Relaxed structures from a DFT study of gaseous TaF; name: tantalum monofluoride

They can include metastable forms and fragments. An ion may have rearranged or come apart. Learned potentials proposed many of the starting structures.

The neutral form of TaF (1 F and 1 Ta atoms, triplet), relaxed in ωB97X-D3(BJ):
2
pbc="F F F"
Ta 0.765 -0.284 -0.407
F -0.765 0.284 0.407

The cation of TaF (1 F and 1 Ta atoms, charge +1, quartet), relaxed in ωB97X-D3(BJ):
2
pbc="F F F"
Ta 0.746 -0.298 -0.383
F -0.746 0.298 0.383

The anion of TaF (1 F and 1 Ta atoms, charge -1, quartet), relaxed in ωB97X-D3(BJ):
2
pbc="F F F"
Ta 0.787 -0.325 -0.452
F -0.787 0.325 0.452
